Relaxed structures: Fm-3m KCl(100) on P4mm BaTiO3(100)

4 cells of KCl(100) on 5 of BaTiO3(100), with [01-1] along [02-1]; the film is strained by +2.3% and +0.8% in the plane and −0.1% along its normal. The learned potential PET-MAD placed the film on the substrate, for up to three pairs of terminations. DFT then relaxed up to 6 Å on each side of the interface, with the rest of the substrate held and the rest of the film rigid, and the same atoms of each slab alone.

The interface (25 Ba, 24 Cl, 24 K, 75 O and 25 Ti atoms), relaxed in r2SCAN+rVV10:
173
Lattice="-7.9523 4.0379 0 -3.9762 -8.0758 0 0 0 50.4" pbc="T T F"
O -5.971 -6.108 7.122
O -9.947 -2.07 7.122
O -5.971 -2.07 7.122
O -1.995 -2.07 7.122
O -5.971 1.968 7.122
Ba -3.967 -8.055 7.167
Ba -7.943 -4.018 7.167
Ba -3.967 -4.018 7.167
Ba -7.943 0.02 7.167
Ba -3.966 0.02 7.167
O -3.985 -6.096 9.032
Ti -5.949 -6.001 9.014
O -9.943 -4.107 9.024
O -5.966 -4.107 9.024
O -7.961 -2.058 9.032
O -3.985 -2.058 9.032
Ti -9.925 -1.964 9.014
Ti -5.949 -1.964 9.014
Ti -1.972 -1.964 9.014
O -9.943 -0.069 9.024
O -5.966 -0.069 9.024
O -1.99 -0.069 9.024
O -7.961 1.98 9.032
O -3.985 1.98 9.032
Ti -5.949 2.074 9.014
Ba -3.973 -8.062 11.072
O -5.966 -6.103 11.062
Ba -7.949 -4.024 11.072
Ba -3.973 -4.024 11.072
O -9.943 -2.065 11.062
O -5.966 -2.065 11.062
O -1.99 -2.065 11.062
Ba -7.949 0.014 11.072
Ba -3.973 0.014 11.072
O -5.966 1.973 11.062
O -3.976 -6.101 13.032
Ti -5.964 -5.989 13.032
O -9.94 -4.123 13.032
O -5.964 -4.123 13.032
O -7.952 -2.064 13.032
O -3.976 -2.063 13.032
Ti -9.94 -1.951 13.032
Ti -5.964 -1.951 13.032
Ti -1.988 -1.951 13.032
O -9.94 -0.085 13.032
O -5.964 -0.085 13.032
O -1.988 -0.085 13.032
O -7.952 1.974 13.032
O -3.976 1.974 13.032
Ti -5.964 2.087 13.032
Ba -3.976 -8.063 15.02
O -5.964 -6.101 15.02
Ba -7.952 -4.025 15.02
Ba -3.976 -4.025 15.02
O -9.94 -2.064 15.02
O -5.964 -2.063 15.02
O -1.988 -2.063 15.02
Ba -7.952 0.013 15.02
Ba -3.976 0.013 15.02
O -5.964 1.974 15.02
O -3.976 -6.101 17.009
Ti -5.964 -5.989 17.009
O -9.94 -4.123 17.009
O -5.964 -4.123 17.009
O -7.952 -2.064 17.009
O -3.976 -2.063 17.009
Ti -9.94 -1.951 17.009
Ti -5.964 -1.951 17.009
Ti -1.988 -1.951 17.009
O -9.94 -0.085 17.009
O -5.964 -0.085 17.009
O -1.988 -0.085 17.009
O -7.952 1.974 17.009
O -3.976 1.974 17.009
Ti -5.964 2.087 17.009
Ba -3.976 -8.063 18.996
O -5.964 -6.101 18.996
Ba -7.952 -4.025 18.996
Ba -3.976 -4.025 18.996
O -9.94 -2.064 18.996
O -5.964 -2.063 18.996
O -1.988 -2.063 18.996
Ba -7.952 0.013 18.996
Ba -3.976 0.013 18.996
O -5.964 1.974 18.996
Ti -2.049 -1.931 20.937
O -3.931 -6.106 21.003
Ti -6.039 -5.989 20.982
O -9.923 -4.129 20.984
O -5.949 -4.141 20.995
O -7.9 -2.078 20.99
O -3.936 -2.081 20.978
Ti -6.017 -1.959 20.986
Ti -10.003 -1.926 20.998
O -9.919 -0.093 20.986
O -5.943 -0.115 20.985
O -1.978 -0.086 20.958
O -7.911 1.973 20.956
O -3.939 1.968 20.987
Ti -6.035 2.118 20.953
O -1.948 -2.028 22.9
O -5.984 1.968 22.944
O -5.961 -6.147 22.994
O -9.885 -2.055 22.998
O -5.929 -2.08 23.038
Ba -7.93 -0.019 23.001
Ba -4.032 -0.037 23.009
Ba -3.967 -7.993 23.072
Ba -4.053 -4.068 23.102
Ba -7.949 -3.998 23.059
Ti -2.005 -1.967 24.722
O -9.869 -0.016 24.811
O -4.035 1.901 24.85
Ti -6.065 2.126 24.795
Ti -6.206 -6.113 24.9
O -3.831 -2.099 24.948
Ti -9.953 -1.817 24.939
O -1.937 -0.124 24.948
O -7.908 1.919 24.921
O -9.866 -4.188 24.959
O -7.828 -2.124 25.044
Ti -6.001 -1.923 25.006
O -3.765 -6.098 25.084
O -5.979 -4.35 25.055
O -5.939 -0.137 25.065
K -8.315 -3.912 27.33
Cl -5.574 -2.42 27.533
Cl -9.464 -1.114 27.614
K -6.776 0.343 27.697
Cl -3.144 1.43 27.702
K -4.337 -5.73 27.758
K -2.557 -1.487 27.783
Cl -7.406 3.273 27.893
Cl -4.458 -5.705 30.831
Cl -8.402 -3.751 30.756
K -5.494 -2.715 30.781
Cl -2.497 -1.755 30.79
K -9.418 -0.777 30.785
Cl -6.451 0.284 30.786
K -3.466 1.343 30.797
K -7.412 3.351 30.854
K -4.459 -5.761 33.906
K -8.435 -3.742 33.906
Cl -5.453 -2.732 33.906
K -2.471 -1.723 33.906
Cl -9.429 -0.713 33.906
K -6.447 0.296 33.906
Cl -3.465 1.306 33.906
Cl -7.441 3.325 33.906
Cl -4.459 -5.761 37.022
Cl -8.435 -3.742 37.022
K -5.453 -2.732 37.022
Cl -2.471 -1.723 37.022
K -9.429 -0.713 37.022
Cl -6.447 0.296 37.022
K -3.465 1.306 37.022
K -7.441 3.325 37.022
K -4.448 -5.752 40.141
K -8.424 -3.733 40.141
Cl -5.458 -2.733 40.139
K -2.46 -1.714 40.141
Cl -9.434 -0.714 40.139
K -6.436 0.305 40.141
Cl -3.47 1.305 40.139
Cl -7.446 3.324 40.139
K -5.453 -2.731 43.233
K -9.429 -0.712 43.233
K -3.465 1.307 43.233
K -7.441 3.326 43.233
Cl -4.459 -5.762 43.252
Cl -8.435 -3.743 43.252
Cl -2.471 -1.724 43.252
Cl -6.447 0.295 43.252

The strained slab of Fm-3m KCl(100) alone (24 Cl and 24 K atoms), relaxed in r2SCAN+rVV10:
48
Lattice="-7.9523 4.0379 0 -3.9762 -8.0758 0 0 0 28.8" pbc="T T F"
K -4.472 -5.742 6.649
K -8.451 -3.721 6.641
Cl -5.475 -2.712 6.619
K -2.493 -1.687 6.641
Cl -9.446 -0.685 6.622
K -6.471 0.318 6.649
Cl -3.491 1.325 6.621
Cl -7.458 3.354 6.614
Cl -4.47 -5.758 9.727
Cl -8.446 -3.732 9.725
K -5.459 -2.727 9.723
Cl -2.48 -1.712 9.727
K -9.436 -0.707 9.72
Cl -6.458 0.303 9.729
K -3.474 1.311 9.722
K -7.446 3.331 9.724
K -4.467 -5.76 12.84
K -8.443 -3.74 12.84
Cl -5.461 -2.731 12.84
K -2.479 -1.722 12.84
Cl -9.437 -0.712 12.84
K -6.455 0.297 12.84
Cl -3.473 1.307 12.84
Cl -7.449 3.326 12.84
Cl -4.467 -5.76 15.956
Cl -8.443 -3.74 15.956
K -5.461 -2.731 15.956
Cl -2.479 -1.722 15.956
K -9.437 -0.712 15.956
Cl -6.455 0.297 15.956
K -3.473 1.307 15.956
K -7.449 3.326 15.956
K -4.456 -5.751 19.075
K -8.432 -3.732 19.075
Cl -5.466 -2.732 19.073
K -2.468 -1.713 19.075
Cl -9.442 -0.713 19.073
K -6.444 0.306 19.075
Cl -3.478 1.306 19.073
Cl -7.454 3.325 19.073
Cl -4.467 -5.761 22.186
Cl -8.443 -3.742 22.186
K -5.46 -2.73 22.167
Cl -2.479 -1.723 22.186
K -9.437 -0.711 22.167
Cl -6.455 0.296 22.186
K -3.472 1.308 22.167
K -7.449 3.327 22.167

The interface (25 Ba, 24 Cl, 24 K, 75 O and 25 Ti atoms), relaxed in r2SCAN+rVV10:
173
Lattice="-7.9523 4.0379 0 -3.9762 -8.0758 0 0 0 50.4" pbc="T T F"
O -3.88 -6.147 6.901
O -9.894 -4.188 6.923
O -5.917 -4.189 6.923
O -7.856 -2.109 6.901
O -3.88 -2.109 6.901
O -9.893 -0.151 6.923
O -5.917 -0.151 6.923
O -1.941 -0.151 6.923
O -7.856 1.929 6.901
O -3.88 1.929 6.901
Ti -6.04 -5.98 7.033
Ti -10.016 -1.942 7.033
Ti -6.04 -1.942 7.033
Ti -2.064 -1.942 7.033
Ti -6.04 2.096 7.033
Ba -7.971 -4.029 8.834
Ba -3.995 -4.029 8.834
Ba -7.971 0.009 8.834
Ba -3.995 0.009 8.834
Ba -0.019 0.009 8.834
O -5.942 -6.109 8.914
O -9.918 -2.072 8.914
O -5.942 -2.072 8.914
O -1.966 -2.072 8.914
O -5.942 1.966 8.914
O -3.928 -6.114 10.901
Ti -6.033 -5.975 10.919
O -9.921 -4.141 10.904
O -5.945 -4.141 10.904
O -7.904 -2.076 10.901
O -3.928 -2.076 10.901
Ti -10.009 -1.937 10.919
Ti -6.033 -1.937 10.919
Ti -2.057 -1.937 10.919
O -9.921 -0.103 10.904
O -5.945 -0.103 10.904
O -1.969 -0.103 10.904
O -7.904 1.962 10.901
O -3.928 1.962 10.901
Ti -6.033 2.101 10.919
Ba -3.976 -8.063 12.887
O -5.964 -6.101 12.887
Ba -7.952 -4.025 12.887
Ba -3.976 -4.025 12.887
O -9.94 -2.064 12.887
O -5.964 -2.063 12.887
O -1.988 -2.063 12.887
Ba -7.952 0.013 12.887
Ba -3.976 0.013 12.887
O -5.964 1.974 12.887
O -3.976 -6.101 14.875
Ti -5.964 -5.989 14.875
O -9.94 -4.123 14.875
O -5.964 -4.123 14.875
O -7.952 -2.064 14.875
O -3.976 -2.063 14.875
Ti -9.94 -1.951 14.875
Ti -5.964 -1.951 14.875
Ti -1.988 -1.951 14.875
O -9.94 -0.085 14.875
O -5.964 -0.085 14.875
O -1.988 -0.085 14.875
O -7.952 1.974 14.875
O -3.976 1.974 14.875
Ti -5.964 2.087 14.875
Ba -3.976 -8.063 16.863
O -5.964 -6.101 16.863
Ba -7.952 -4.025 16.863
Ba -3.976 -4.025 16.863
O -9.94 -2.064 16.863
O -5.964 -2.063 16.863
O -1.988 -2.063 16.863
Ba -7.952 0.013 16.863
Ba -3.976 0.013 16.863
O -5.964 1.974 16.863
O -3.976 -6.101 18.851
Ti -5.964 -5.989 18.851
O -9.94 -4.123 18.851
O -5.964 -4.123 18.851
O -7.952 -2.064 18.851
O -3.976 -2.063 18.851
Ti -9.94 -1.951 18.851
Ti -5.964 -1.951 18.851
Ti -1.988 -1.951 18.851
O -9.94 -0.085 18.851
O -5.964 -0.085 18.851
O -1.988 -0.085 18.851
O -7.952 1.974 18.851
O -3.976 1.974 18.851
Ti -5.964 2.087 18.851
Ba -3.975 -8.073 20.811
O -5.964 -6.104 20.844
Ba -7.945 -4.026 20.81
Ba -3.977 -4.029 20.813
O -9.942 -2.068 20.815
O -5.961 -2.064 20.823
O -1.992 -2.06 20.841
Ba -7.957 0.013 20.81
Ba -3.975 0.014 20.809
O -5.964 1.973 20.827
O -3.981 -6.102 22.839
O -9.935 -4.113 22.824
O -7.946 -2.053 22.831
O -3.983 -2.057 22.837
O -5.968 -0.046 22.834
Ti -5.942 -6.02 22.875
O -5.957 -4.117 22.879
Ti -9.939 -1.986 22.861
Ti -2.012 -1.964 22.874
Ti -5.958 -1.933 22.864
O -9.948 -0.072 22.862
O -1.992 -0.072 22.873
O -7.97 1.979 22.875
O -3.964 1.985 22.868
Ti -5.945 2.075 22.869
Ba -7.886 -3.992 24.699
Ba -3.991 -4.048 24.715
O -9.931 -2.125 24.72
Ba -8.004 0.031 24.691
Ba -3.99 0.052 24.742
Ba -7.926 3.986 24.722
O -5.911 -6.118 24.818
O -2.057 -2.086 24.807
O -5.97 -2.001 24.75
O -5.956 1.992 24.764
K -5.172 -6.342 27.745
K -2.922 -2.298 27.783
Cl -6.112 -3.457 27.901
Cl -10.01 -1.242 27.947
Cl -8.009 2.727 27.926
K -9.132 -4.41 28.026
K -6.946 -0.473 28.048
Cl -4.082 0.632 27.998
Cl -5.06 -6.413 30.985
K -6.028 -3.406 31.01
Cl -3.071 -2.353 30.99
K -10.052 -1.337 31.015
K -8.057 2.688 31.023
Cl -9.037 -4.386 31.057
Cl -7.035 -0.357 31.065
K -4.041 0.655 31.06
K -5.056 -6.408 34.135
K -9.033 -4.389 34.135
Cl -6.05 -3.379 34.135
K -3.068 -2.37 34.135
Cl -10.027 -1.36 34.135
K -7.044 -0.351 34.135
Cl -4.062 0.659 34.135
Cl -8.038 2.678 34.135
Cl -5.056 -6.408 37.251
Cl -9.033 -4.389 37.251
K -6.05 -3.379 37.251
Cl -3.068 -2.37 37.251
K -10.027 -1.36 37.251
Cl -7.044 -0.351 37.251
K -4.062 0.659 37.251
K -8.038 2.678 37.251
K -5.045 -6.399 40.371
K -9.021 -4.38 40.371
Cl -6.056 -3.38 40.369
K -3.057 -2.361 40.371
Cl -10.032 -1.361 40.369
K -7.033 -0.342 40.371
Cl -4.068 0.658 40.369
Cl -8.044 2.677 40.369
Cl -5.057 -6.409 43.482
Cl -9.033 -4.39 43.482
K -6.05 -3.378 43.463
Cl -3.069 -2.371 43.482
K -10.026 -1.359 43.463
Cl -7.045 -0.352 43.482
K -4.062 0.66 43.463
K -8.038 2.679 43.463
